Relaxed structures from a DFT study of Mn on Mg's site in MgO (Fm-3m)

They can include metastable forms and reference structures, such as a clean host or a free molecule. Learned potentials proposed many of the starting structures, and made any amorphous part.

A periodic cell (Mg79MnO80, charge +2, net moment 3 μB), relaxed in HSE06:
160
Lattice="4.2019 8.4039 -8.4039 8.4039 8.4039 4.2019 8.4039 -8.4039 4.2019" pbc="T T T"
Mg 4.2 6.298 -6.306
O 6.304 6.316 -6.283
Mg 6.303 8.378 -6.327
O 8.39 8.415 -6.29
O 8.408 2.101 -4.194
Mg 10.502 2.101 -4.198
O 12.628 2.101 -4.185
Mg 4.198 4.193 -4.205
O 6.303 4.19 -4.202
Mg 8.407 4.193 -4.199
O 10.507 4.202 -4.194
Mg 6.302 6.232 -4.202
O 4.222 6.316 -4.203
O 8.383 6.316 -4.2
Mg 10.509 6.3 -4.2
O 12.609 6.303 -4.199
Mg 8.428 8.379 -4.202
O 10.491 8.424 -4.202
O 6.302 8.576 -4.202
O 8.231 10.505 -4.202
Mg 10.574 10.505 -4.202
O 10.491 12.586 -4.202
O 12.609 14.707 -4.199
Mg 6.3 0.009 -2.097
O 8.402 0 -2.098
Mg 10.5 -0.003 -2.102
O 12.618 0.012 -2.088
O 2.096 2.101 -2.117
Mg 4.203 2.101 -2.112
O 6.295 2.101 -2.096
Mg 8.393 2.101 -2.103
O 10.519 2.101 -2.076
Mg 12.582 2.101 -2.124
O 4.198 4.202 -2.102
Mg 6.3 4.193 -2.097
O 8.402 4.202 -2.098
Mg 10.5 4.205 -2.102
O 12.618 4.191 -2.088
Mg 14.706 4.228 -2.125
O 16.794 4.191 -2.088
O 6.301 6.316 -2.121
Mg 8.405 6.298 -2.098
O 10.504 6.303 -2.101
Mg 12.604 6.308 -2.104
O 14.708 6.29 -2.081
Mg 6.302 8.379 -2.077
O 8.391 8.415 -2.114
Mg 10.509 8.401 -2.1
O 12.607 8.404 -2.104
Mg 14.709 8.413 -2.105
Mg 8.427 10.505 -2.078
O 10.49 10.505 -2.126
Mg 12.616 10.505 -2.099
O 14.714 10.505 -2.106
Mg 16.806 10.505 -2.09
Mg 10.509 12.609 -2.1
O 12.607 12.606 -2.104
Mg 14.709 12.597 -2.105
O 14.706 2.101 -1.929
Mg 2.101 2.101 -0.069
Mg 6.301 -2.098 0.004
O 8.4 -2.101 -0.003
Mg 10.5 -2.104 -0.002
O 2.1 0.02 0.013
Mg 4.203 -0.003 -0.004
O 6.295 0 0.003
Mg 8.393 -0.004 0.001
O 10.518 0.02 0
Mg 12.581 -0.025 0
O 4.177 2.101 0.014
Mg 6.299 2.101 -0.002
O 8.388 2.101 0.005
Mg 10.435 2.101 0
O 12.778 2.101 0
Mn 14.706 2.101 0
O 14.706 4.03 0
Mg 4.203 4.205 -0.004
O 6.295 4.202 0.003
Mg 8.393 4.206 0.001
O 10.518 4.182 0
Mg 12.581 4.228 0
Mg 16.832 4.227 0
Mg 6.301 6.3 0.004
O 8.4 6.303 -0.003
Mg 10.5 6.306 -0.002
O 12.626 6.29 -0.001
O 16.787 6.29 0.001
Mg 18.912 6.306 0.002
Mg 14.706 6.374 0
Mg 8.406 8.4 0.002
O 10.502 8.404 -0.008
Mg 12.602 8.413 -0.003
O 14.706 8.416 0
Mg 16.811 8.413 0.003
O 18.911 8.404 0.008
Mg 10.507 10.505 -0.004
O 12.6 10.505 -0.008
Mg 14.706 10.505 0
O 10.502 12.606 -0.008
O 14.707 2.101 1.929
O 4.205 -4.202 2.103
Mg 6.303 -4.197 2.111
O 8.403 -4.205 2.101
Mg 10.504 -4.198 2.091
Mg 4.205 -2.106 2.099
O 6.3 -2.101 2.105
Mg 8.404 -2.101 2.101
O 10.507 -2.101 2.097
Mg 12.602 -2.106 2.103
Mg 6.305 -0.004 2.099
O 8.404 0.003 2.101
Mg 10.502 -0.004 2.103
O 12.619 0.012 2.088
Mg 4.224 2.101 2.077
O 6.285 2.101 2.123
Mg 8.403 2.101 2.101
O 10.522 2.101 2.079
Mg 12.583 2.101 2.125
Mg 6.305 4.206 2.099
O 8.403 4.199 2.101
Mg 10.502 4.206 2.103
O 12.619 4.191 2.088
Mg 14.706 4.227 2.125
O 16.795 4.191 2.088
O 6.3 6.303 2.105
Mg 8.403 6.303 2.101
O 10.507 6.303 2.097
Mg 12.602 6.308 2.103
O 14.705 6.29 2.081
Mg 16.809 6.308 2.104
O 18.908 6.303 2.101
O 8.403 8.407 2.101
Mg 10.504 8.4 2.091
O 12.602 8.404 2.099
Mg 8.401 -4.198 4.2
O 10.504 -4.222 4.215
Mg 10.506 -2.098 4.198
O 12.605 -2.101 4.202
Mg 8.414 -0.004 4.201
O 10.512 0 4.199
Mg 12.604 -0.003 4.206
O 14.707 0.02 4.189
O 8.419 2.101 4.197
Mg 10.508 2.101 4.204
O 12.63 2.101 4.188
O 16.785 2.101 4.185
Mg 8.414 4.206 4.201
O 10.512 4.202 4.199
Mg 12.604 4.205 4.206
O 14.707 4.182 4.189
Mg 16.809 4.206 4.204
Mg 10.506 6.3 4.198
O 12.605 6.303 4.202
Mg 8.401 8.4 4.2
Mg 14.706 2.101 4.271
Mg 12.609 -2.096 6.301
O 12.609 0 6.305
Mg 14.707 -0.004 6.313
O 14.711 2.101 6.319
Mg 16.807 2.101 6.303

A periodic cell (Mg79MnO80, charge +1, net moment 4 μB), relaxed in HSE06:
160
Lattice="4.2019 8.4039 -8.4039 8.4039 8.4039 4.2019 8.4039 -8.4039 4.2019" pbc="T T T"
O 8.401 4.207 -6.297
Mg 4.202 6.303 -6.307
O 6.302 6.319 -6.29
Mg 6.302 8.407 -6.345
O 8.395 8.413 -6.3
O 8.406 2.101 -4.197
Mg 10.502 2.101 -4.206
O 2.102 4.206 -4.205
Mg 4.201 4.2 -4.203
O 6.302 4.201 -4.202
Mg 8.404 4.2 -4.201
O 10.503 4.206 -4.199
O 4.217 6.318 -4.204
Mg 6.302 6.273 -4.202
O 8.388 6.318 -4.2
Mg 10.505 6.304 -4.201
O 12.605 6.307 -4.201
Mg 8.417 8.391 -4.201
O 10.491 8.421 -4.201
O 6.302 8.529 -4.202
O 8.279 10.505 -4.201
Mg 10.536 10.505 -4.201
O 10.491 12.589 -4.201
O 12.605 14.703 -4.201
O 14.706 2.101 -2.164
Mg 6.302 0.002 -2.102
O 8.404 -0.001 -2.1
Mg 10.504 0 -2.105
O 12.612 0.007 -2.099
O 2.103 2.101 -2.109
Mg 4.205 2.101 -2.109
O 6.303 2.101 -2.104
Mg 8.4 2.101 -2.104
O 10.519 2.101 -2.088
Mg 12.608 2.101 -2.143
O 4.204 4.207 -2.107
Mg 6.302 4.2 -2.102
O 8.404 4.203 -2.1
Mg 10.504 4.202 -2.105
O 12.612 4.195 -2.099
Mg 14.706 4.199 -2.143
O 16.799 4.193 -2.098
O 6.303 6.319 -2.114
Mg 8.403 6.303 -2.097
O 10.504 6.303 -2.101
Mg 12.605 6.303 -2.105
O 14.706 6.287 -2.088
O 8.396 8.411 -2.103
Mg 10.504 8.403 -2.097
O 12.605 8.403 -2.102
Mg 14.706 8.406 -2.1
O 16.805 8.399 -2.095
Mg 8.401 10.505 -2.059
O 10.49 10.505 -2.114
Mg 12.609 10.505 -2.098
O 14.706 10.505 -2.098
Mg 16.804 10.505 -2.093
Mg 10.504 12.606 -2.097
O 12.605 12.607 -2.102
Mg 14.706 12.604 -2.1
Mg 6.302 -2.098 0.006
O 8.404 -2.097 -0.001
Mg 10.504 -2.1 -0.001
O 2.101 -0.005 -0.014
Mg 4.203 -0.003 -0.012
O 6.301 -0.001 -0.002
Mg 8.4 -0.001 -0.001
O 10.517 0.017 -0.001
Mg 12.592 -0.013 -0.001
Mg 2.101 2.101 -0.037
O 4.204 2.101 -0.014
Mg 6.301 2.101 -0.007
O 8.398 2.101 0.001
Mg 10.473 2.101 -0.001
O 12.73 2.101 -0.001
Mn 14.706 2.101 0
O 14.706 4.076 0
Mg 4.203 4.205 -0.012
O 6.301 4.203 -0.002
Mg 8.4 4.203 -0.001
O 10.517 4.185 -0.001
Mg 12.592 4.215 -0.001
Mg 16.821 4.215 0.001
Mg 6.302 6.3 0.006
O 8.404 6.299 -0.001
Mg 10.504 6.302 -0.001
O 12.621 6.287 -0.002
Mg 14.706 6.333 0
O 16.792 6.287 0.002
Mg 18.909 6.302 0.001
Mg 8.406 8.4 0.01
O 10.506 8.4 -0.003
Mg 12.605 8.406 -0.001
O 14.706 8.404 0
Mg 16.808 8.406 0.001
O 18.907 8.4 0.003
Mg 10.507 10.505 0.004
O 12.603 10.505 -0.005
Mg 14.706 10.505 0
Mg 6.301 -4.197 2.107
O 8.403 -4.197 2.101
Mg 10.506 -4.197 2.094
Mg 4.201 -2.098 2.099
O 6.299 -2.093 2.107
Mg 8.403 -2.096 2.101
O 10.508 -2.093 2.095
Mg 12.606 -2.098 2.102
Mg 6.301 0.001 2.098
O 8.403 0.006 2.101
Mg 10.506 0.001 2.104
O 12.613 0.009 2.098
Mg 14.707 0.003 2.142
Mg 4.198 2.101 2.06
O 6.286 2.101 2.114
Mg 8.403 2.101 2.101
O 10.521 2.101 2.088
Mg 12.609 2.101 2.142
Mg 6.301 4.201 2.098
O 8.403 4.196 2.101
Mg 10.506 4.201 2.104
O 12.613 4.193 2.098
Mg 14.707 4.199 2.142
O 16.8 4.195 2.099
O 6.299 6.295 2.107
Mg 8.403 6.298 2.101
O 10.508 6.295 2.095
Mg 12.606 6.3 2.102
O 14.707 6.287 2.088
Mg 16.807 6.303 2.105
O 18.908 6.303 2.101
O 8.403 8.399 2.101
Mg 10.506 8.399 2.094
O 12.608 8.399 2.095
O 14.707 2.101 2.164
O 8.4 -6.303 4.191
Mg 8.401 -4.198 4.191
O 10.505 -4.197 4.188
Mg 10.505 -2.098 4.196
O 12.605 -2.101 4.202
Mg 8.407 -0.001 4.203
O 10.506 -0.001 4.204
Mg 12.604 -0.003 4.214
O 14.706 -0.005 4.216
O 8.409 2.101 4.2
Mg 10.505 2.101 4.209
O 12.602 2.101 4.216
Mg 14.706 2.101 4.239
O 16.811 2.101 4.213
Mg 8.407 4.203 4.203
O 10.506 4.203 4.204
Mg 12.604 4.205 4.214
O 14.706 4.207 4.216
Mg 16.81 4.206 4.212
Mg 10.505 6.3 4.196
O 12.605 6.303 4.202
Mg 8.401 8.4 4.191
Mg 12.605 -2.104 6.301
Mg 14.705 -0.005 6.309
O 14.704 2.101 6.31
Mg 16.807 2.101 6.303

A periodic cell (Mg79MnO80, net moment 5 μB), relaxed in HSE06:
160
Lattice="4.2019 8.4039 -8.4039 8.4039 8.4039 4.2019 8.4039 -8.4039 4.2019" pbc="T T T"
Mg 4.202 6.301 -6.303
O 6.303 6.297 -6.308
Mg 6.303 8.396 -6.311
O 8.402 8.405 -6.301
O 8.402 12.605 -6.301
O 8.403 2.101 -4.203
Mg 10.503 2.101 -4.204
O 2.099 4.201 -4.202
Mg 4.2 4.2 -4.202
O 6.302 4.199 -4.202
Mg 8.405 4.2 -4.202
O 10.506 4.202 -4.202
O 4.197 6.297 -4.202
Mg 6.303 6.288 -4.202
O 8.408 6.297 -4.202
Mg 10.507 6.301 -4.202
O 6.302 8.348 -4.202
Mg 8.411 8.396 -4.202
O 10.51 8.399 -4.201
O 8.459 10.505 -4.202
Mg 10.519 10.505 -4.201
O 10.51 12.61 -4.201
O 14.707 2.101 -2.157
Mg 6.303 0.001 -2.099
O 8.403 0.001 -2.101
Mg 10.503 0 -2.101
O 12.607 0.001 -2.1
O 2.102 2.101 -2.102
Mg 4.204 2.101 -2.102
O 6.304 2.101 -2.102
Mg 8.402 2.101 -2.103
O 10.499 2.101 -2.106
Mg 12.598 2.101 -2.109
O 4.202 4.201 -2.102
Mg 6.303 4.2 -2.099
O 8.403 4.201 -2.101
Mg 10.503 4.202 -2.101
O 12.607 4.201 -2.1
Mg 14.707 4.21 -2.109
O 6.302 6.297 -2.096
Mg 8.403 6.301 -2.101
O 10.504 6.303 -2.101
Mg 12.606 6.305 -2.101
O 14.707 6.309 -2.106
Mg 6.302 8.396 -2.093
O 8.402 8.405 -2.102
Mg 10.506 8.404 -2.101
O 12.606 8.405 -2.101
Mg 14.706 8.405 -2.103
Mg 8.411 10.505 -2.093
O 10.51 10.505 -2.096
Mg 12.606 10.505 -2.099
O 14.705 10.505 -2.1
Mg 16.805 10.505 -2.1
Mg 10.506 12.606 -2.101
O 12.606 12.605 -2.101
Mg 14.706 12.604 -2.103
Mg 6.302 -2.099 0.002
O 8.403 -2.102 0
Mg 10.502 -2.103 -0.001
O 2.101 -0.005 -0.006
Mg 4.202 0 -0.002
O 6.302 0 0.001
Mg 8.402 -0.002 0
O 10.499 -0.005 -0.001
Mg 12.597 -0.008 0
Mg 2.102 2.101 -0.015
O 4.207 2.101 -0.005
Mg 6.305 2.101 -0.001
O 8.402 2.101 -0.001
Mg 10.49 2.101 -0.001
O 12.55 2.101 0
Mn 14.706 2.101 0
Mg 4.202 4.202 -0.002
O 6.302 4.202 0.001
Mg 8.402 4.204 0
O 10.499 4.207 -0.001
Mg 12.597 4.21 0
Mg 16.815 4.21 0
O 14.706 4.258 0
Mg 6.302 6.301 0.002
O 8.403 6.304 0
Mg 10.502 6.305 -0.001
O 12.601 6.309 0
Mg 14.706 6.318 0
O 16.812 6.309 0
Mg 18.911 6.305 0
Mg 8.403 8.404 0.002
O 10.503 8.404 0
Mg 12.604 8.405 0
O 14.706 8.407 0
Mg 16.809 8.405 0
O 18.91 8.404 0
Mg 10.506 10.505 0.002
O 12.606 10.505 0.001
Mg 14.706 10.505 0
O 4.201 -4.203 2.102
Mg 6.302 -4.2 2.102
O 8.403 -4.201 2.101
Mg 10.505 -4.2 2.099
Mg 4.202 -2.103 2.101
O 6.302 -2.1 2.102
Mg 8.403 -2.101 2.101
O 10.505 -2.1 2.1
Mg 12.605 -2.103 2.101
Mg 6.304 0 2.102
O 8.403 -0.001 2.101
Mg 10.503 0 2.1
O 12.607 0.001 2.099
Mg 4.21 2.101 2.093
O 6.308 2.101 2.097
Mg 8.403 2.101 2.101
O 10.499 2.101 2.105
Mg 12.597 2.101 2.109
Mg 6.304 4.202 2.102
O 8.403 4.203 2.101
Mg 10.503 4.202 2.1
O 12.607 4.201 2.099
Mg 14.706 4.21 2.109
O 16.806 4.201 2.1
O 6.302 6.302 2.102
Mg 8.403 6.303 2.101
O 10.505 6.302 2.1
Mg 12.605 6.305 2.101
O 14.706 6.309 2.106
Mg 16.807 6.305 2.101
O 18.908 6.303 2.101
O 8.403 8.403 2.101
Mg 10.505 8.402 2.099
O 12.606 8.405 2.1
O 14.706 2.101 2.157
O 8.4 -6.303 4.196
Mg 8.404 -4.202 4.2
O 10.505 -4.197 4.196
O 8.404 -2.102 4.202
Mg 10.505 -2.099 4.2
O 12.605 -2.101 4.202
Mg 8.405 -0.002 4.202
O 10.505 0 4.201
Mg 12.605 0 4.204
O 14.706 -0.005 4.207
O 8.405 2.101 4.203
Mg 10.502 2.101 4.203
O 12.6 2.101 4.207
Mg 14.705 2.101 4.217
O 16.811 2.101 4.207
Mg 8.405 4.204 4.202
O 10.505 4.202 4.201
Mg 12.605 4.202 4.204
O 14.706 4.206 4.207
Mg 16.806 4.202 4.204
O 8.404 6.304 4.202
Mg 10.505 6.301 4.2
O 12.605 6.303 4.202
Mg 8.404 8.404 4.2
Mg 12.605 -2.099 6.303
O 12.605 0.001 6.304
Mg 14.706 -0.002 6.304
O 14.705 2.101 6.304
Mg 16.807 2.101 6.303

A periodic cell (Mg79MnO80, charge +2, net moment 3 μB), relaxed in DD-r2SCAN (33.3% exact exchange):
160
Lattice="4.1658 8.3316 -8.3316 8.3316 8.3316 4.1658 8.3316 -8.3316 4.1658" pbc="T T T"
Mg 4.163 6.244 -6.252
Mg 6.248 8.305 -6.274
O 6.249 6.261 -6.229
O 8.318 8.343 -6.235
O 8.335 2.083 -4.158
Mg 10.411 2.083 -4.162
Mg 4.162 4.157 -4.168
O 6.248 4.156 -4.165
Mg 8.334 4.157 -4.163
O 10.416 4.166 -4.158
Mg 6.248 6.183 -4.165
Mg 10.418 6.245 -4.164
O 12.5 6.248 -4.162
O 4.184 6.261 -4.167
O 8.312 6.262 -4.164
Mg 8.357 8.305 -4.165
O 10.401 8.351 -4.166
O 6.248 8.501 -4.165
O 8.162 10.415 -4.165
Mg 10.478 10.415 -4.165
O 10.401 12.479 -4.166
O 12.5 14.581 -4.162
O 12.518 2.083 -4.149
Mg 6.246 0.009 -2.079
O 8.33 0 -2.08
Mg 10.409 -0.003 -2.084
O 12.509 0.012 -2.069
O 2.078 2.083 -2.096
Mg 4.167 2.083 -2.093
O 6.241 2.083 -2.078
Mg 8.321 2.083 -2.084
O 10.427 2.083 -2.059
Mg 12.471 2.083 -2.107
O 4.162 4.166 -2.084
Mg 6.246 4.157 -2.079
O 8.33 4.166 -2.08
Mg 10.409 4.169 -2.084
O 12.509 4.154 -2.069
Mg 14.58 4.192 -2.108
O 16.649 4.154 -2.07
Mg 8.333 6.244 -2.079
O 10.414 6.249 -2.082
O 14.581 6.236 -2.063
O 6.247 6.261 -2.102
Mg 12.495 6.254 -2.086
Mg 6.248 8.305 -2.057
O 8.318 8.343 -2.096
Mg 10.419 8.328 -2.081
O 12.498 8.331 -2.085
Mg 14.582 8.34 -2.085
Mg 8.356 10.415 -2.058
O 10.4 10.415 -2.106
Mg 12.507 10.415 -2.081
O 14.587 10.415 -2.087
Mg 16.661 10.415 -2.072
Mg 10.419 12.501 -2.081
O 12.498 12.498 -2.085
Mg 14.582 12.489 -2.085
O 14.579 2.083 -1.913
Mg 2.082 2.083 -0.064
Mg 6.247 -2.079 0.005
O 8.328 -2.083 -0.002
Mg 10.41 -2.086 -0.001
O 2.082 0.019 0.013
Mg 4.167 -0.003 -0.004
O 6.241 0 0.003
Mg 8.322 -0.004 0.001
O 10.426 0.019 0.001
Mg 12.471 -0.027 0.001
O 4.142 2.083 0.014
Mg 6.245 2.083 -0.003
O 8.317 2.083 0.005
Mg 10.349 2.083 0.001
O 12.666 2.083 0.001
Mn 14.58 2.083 0.001
O 14.58 3.997 0.001
O 10.427 4.147 0.001
Mg 4.167 4.169 -0.004
O 6.241 4.166 0.003
Mg 8.322 4.169 0.001
Mg 12.471 4.192 0.001
Mg 16.688 4.192 0.001
Mg 6.247 6.245 0.005
O 8.328 6.249 -0.002
O 12.516 6.236 -0.001
O 16.643 6.236 0.002
Mg 10.41 6.252 -0.001
Mg 14.58 6.315 0.001
Mg 18.749 6.252 0.002
Mg 8.334 8.327 0.004
O 10.411 8.332 -0.007
Mg 12.494 8.34 -0.002
O 14.58 8.342 0.001
Mg 16.666 8.34 0.003
O 18.748 8.332 0.008
Mg 10.417 10.415 -0.003
O 12.492 10.415 -0.007
Mg 14.58 10.415 0.001
O 10.411 12.497 -0.007
O 14.58 2.083 1.914
O 4.168 -4.166 2.085
Mg 6.249 -4.162 2.093
O 8.331 -4.168 2.083
Mg 10.413 -4.162 2.074
Mg 4.169 -2.088 2.081
O 6.245 -2.082 2.087
Mg 8.331 -2.083 2.083
O 10.417 -2.082 2.08
Mg 12.493 -2.088 2.085
Mg 6.251 -0.004 2.081
O 8.331 0.003 2.083
Mg 10.411 -0.004 2.086
O 12.51 0.012 2.071
Mg 4.189 2.083 2.058
O 6.232 2.083 2.104
Mg 8.331 2.083 2.083
O 10.43 2.083 2.062
Mg 12.472 2.083 2.109
Mg 6.251 4.17 2.081
O 8.331 4.163 2.083
Mg 10.411 4.17 2.086
O 12.51 4.154 2.071
Mg 14.58 4.192 2.109
O 16.65 4.154 2.07
O 6.245 6.248 2.087
Mg 8.331 6.249 2.083
O 10.417 6.248 2.08
O 14.578 6.236 2.064
O 18.745 6.249 2.083
Mg 12.493 6.254 2.085
Mg 16.665 6.254 2.087
O 8.331 8.334 2.083
Mg 10.413 8.328 2.074
O 12.494 8.331 2.082
Mg 8.328 -4.161 4.163
O 10.413 -4.185 4.179
Mg 10.415 -2.079 4.162
O 12.497 -2.083 4.166
Mg 8.34 -0.004 4.166
O 10.421 0 4.164
Mg 12.495 -0.003 4.171
O 14.58 0.019 4.154
O 8.345 2.083 4.162
Mg 10.417 2.083 4.169
O 12.52 2.083 4.153
Mg 14.58 2.083 4.231
O 16.641 2.083 4.15
O 14.58 4.147 4.154
Mg 8.34 4.169 4.166
O 10.421 4.166 4.164
Mg 12.495 4.169 4.171
Mg 16.665 4.17 4.169
Mg 10.415 6.245 4.162
O 12.497 6.249 4.166
Mg 8.328 8.327 4.163
Mg 12.5 -2.078 6.247
Mg 16.663 2.083 6.249
O 12.5 0 6.25
Mg 14.58 -0.004 6.258
O 14.584 2.083 6.263

A periodic cell (Mg79MnO80, charge +1, net moment 4 μB), relaxed in DD-r2SCAN (33.3% exact exchange):
160
Lattice="4.1658 8.3316 -8.3316 8.3316 8.3316 4.1658 8.3316 -8.3316 4.1658" pbc="T T T"
Mg 4.164 6.249 -6.252
Mg 6.247 8.332 -6.289
O 8.328 4.171 -6.242
O 6.247 6.264 -6.236
O 8.322 8.34 -6.244
O 8.333 2.083 -4.161
Mg 10.41 2.083 -4.169
Mg 4.164 4.164 -4.166
O 6.247 4.166 -4.165
Mg 8.33 4.164 -4.164
O 10.412 4.169 -4.162
Mg 6.247 6.223 -4.165
Mg 10.414 6.25 -4.164
O 4.179 6.263 -4.167
O 8.316 6.263 -4.163
O 12.495 6.252 -4.164
Mg 8.346 8.317 -4.164
O 10.401 8.347 -4.164
O 6.247 8.451 -4.165
O 8.214 10.415 -4.164
Mg 10.44 10.415 -4.164
O 10.401 12.482 -4.164
O 12.495 14.577 -4.164
Mg 6.248 0.002 -2.083
O 8.331 -0.001 -2.081
Mg 10.412 -0.001 -2.086
O 12.503 0.007 -2.079
O 2.084 2.083 -2.089
Mg 4.168 2.083 -2.09
O 6.248 2.083 -2.085
Mg 8.327 2.083 -2.085
O 10.427 2.083 -2.07
Mg 12.496 2.083 -2.123
O 14.579 2.083 -2.138
O 4.167 4.171 -2.088
Mg 6.248 4.164 -2.083
O 8.331 4.167 -2.081
Mg 10.413 4.167 -2.086
O 12.503 4.159 -2.079
Mg 14.579 4.166 -2.123
O 16.654 4.158 -2.079
Mg 8.33 6.249 -2.078
O 10.413 6.249 -2.082
Mg 12.496 6.249 -2.086
O 14.579 6.233 -2.07
O 6.248 6.264 -2.094
O 8.323 8.339 -2.085
Mg 10.414 8.331 -2.078
O 12.495 8.33 -2.083
Mg 14.579 8.333 -2.081
O 16.659 8.327 -2.076
O 10.4 10.415 -2.094
Mg 12.499 10.415 -2.079
O 14.578 10.415 -2.079
Mg 16.659 10.415 -2.074
Mg 10.414 12.498 -2.078
O 12.495 12.499 -2.083
Mg 14.579 12.496 -2.081
Mg 8.331 10.415 -2.041
O 10.415 -4.162 -0.002
Mg 6.247 -2.08 0.007
O 8.331 -2.079 0
Mg 10.412 -2.082 0
O 2.082 -0.004 -0.012
Mg 4.166 -0.003 -0.011
O 6.246 -0.001 -0.001
Mg 8.327 0 0
O 10.425 0.015 0
Mg 12.48 -0.014 0
Mg 2.082 2.083 -0.033
O 4.167 2.083 -0.012
Mg 6.247 2.083 -0.006
O 8.326 2.083 0.002
Mg 10.386 2.083 0
O 12.612 2.083 0
Mn 14.579 2.083 0.001
O 14.579 4.046 0.001
Mg 4.166 4.169 -0.011
O 6.246 4.167 -0.001
Mg 8.327 4.166 0
O 10.425 4.15 0
Mg 12.48 4.18 0
Mg 16.677 4.18 0.002
Mg 6.247 6.246 0.007
O 8.331 6.245 0
Mg 10.412 6.248 0
O 12.51 6.234 -0.001
O 16.647 6.234 0.003
Mg 18.746 6.248 0.002
Mg 14.579 6.275 0.001
Mg 8.333 8.328 0.011
O 10.415 8.328 -0.002
Mg 12.496 8.333 0
O 14.579 8.331 0.001
Mg 16.662 8.333 0.002
O 18.743 8.328 0.004
Mg 10.416 10.415 0.005
O 12.494 10.415 -0.003
Mg 14.579 10.415 0.001
Mg 4.164 2.083 2.043
Mg 6.246 -4.161 2.09
O 8.33 -4.161 2.084
Mg 10.415 -4.161 2.078
Mg 4.164 -2.081 2.082
O 6.245 -2.076 2.09
Mg 8.33 -2.079 2.084
O 10.416 -2.076 2.078
Mg 12.496 -2.081 2.086
Mg 6.247 0.001 2.08
O 8.33 0.005 2.084
Mg 10.414 0.001 2.087
O 12.504 0.008 2.08
Mg 14.579 0 2.125
O 6.232 2.083 2.095
Mg 8.33 2.083 2.084
O 10.428 2.083 2.072
Mg 12.497 2.083 2.125
O 14.579 2.083 2.139
Mg 6.247 4.165 2.08
O 8.33 4.161 2.084
Mg 10.414 4.165 2.087
O 12.504 4.158 2.08
Mg 14.579 4.166 2.125
O 16.655 4.159 2.081
O 6.244 6.242 2.09
Mg 8.33 6.245 2.084
O 10.416 6.242 2.078
Mg 12.496 6.247 2.086
O 14.579 6.233 2.072
Mg 16.662 6.249 2.088
O 18.745 6.249 2.084
O 8.33 8.327 2.084
Mg 10.415 8.327 2.078
O 12.499 8.327 2.078
O 8.328 -6.249 4.156
Mg 8.328 -4.162 4.157
O 10.413 -4.161 4.154
Mg 10.413 -2.08 4.161
O 12.496 -2.083 4.167
Mg 8.333 0 4.167
O 10.415 -0.001 4.168
Mg 12.494 -0.003 4.178
O 14.579 -0.004 4.179
O 8.334 2.083 4.165
Mg 10.413 2.083 4.174
O 12.494 2.083 4.179
Mg 14.578 2.083 4.201
O 16.665 2.083 4.177
Mg 8.333 4.166 4.167
O 10.415 4.167 4.168
Mg 12.494 4.169 4.178
O 14.579 4.17 4.179
Mg 16.664 4.17 4.177
Mg 10.413 6.246 4.161
O 12.496 6.249 4.167
Mg 8.328 8.328 4.157
Mg 12.496 -2.085 6.248
Mg 16.662 2.083 6.25
Mg 14.578 -0.004 6.256
O 14.577 2.083 6.257
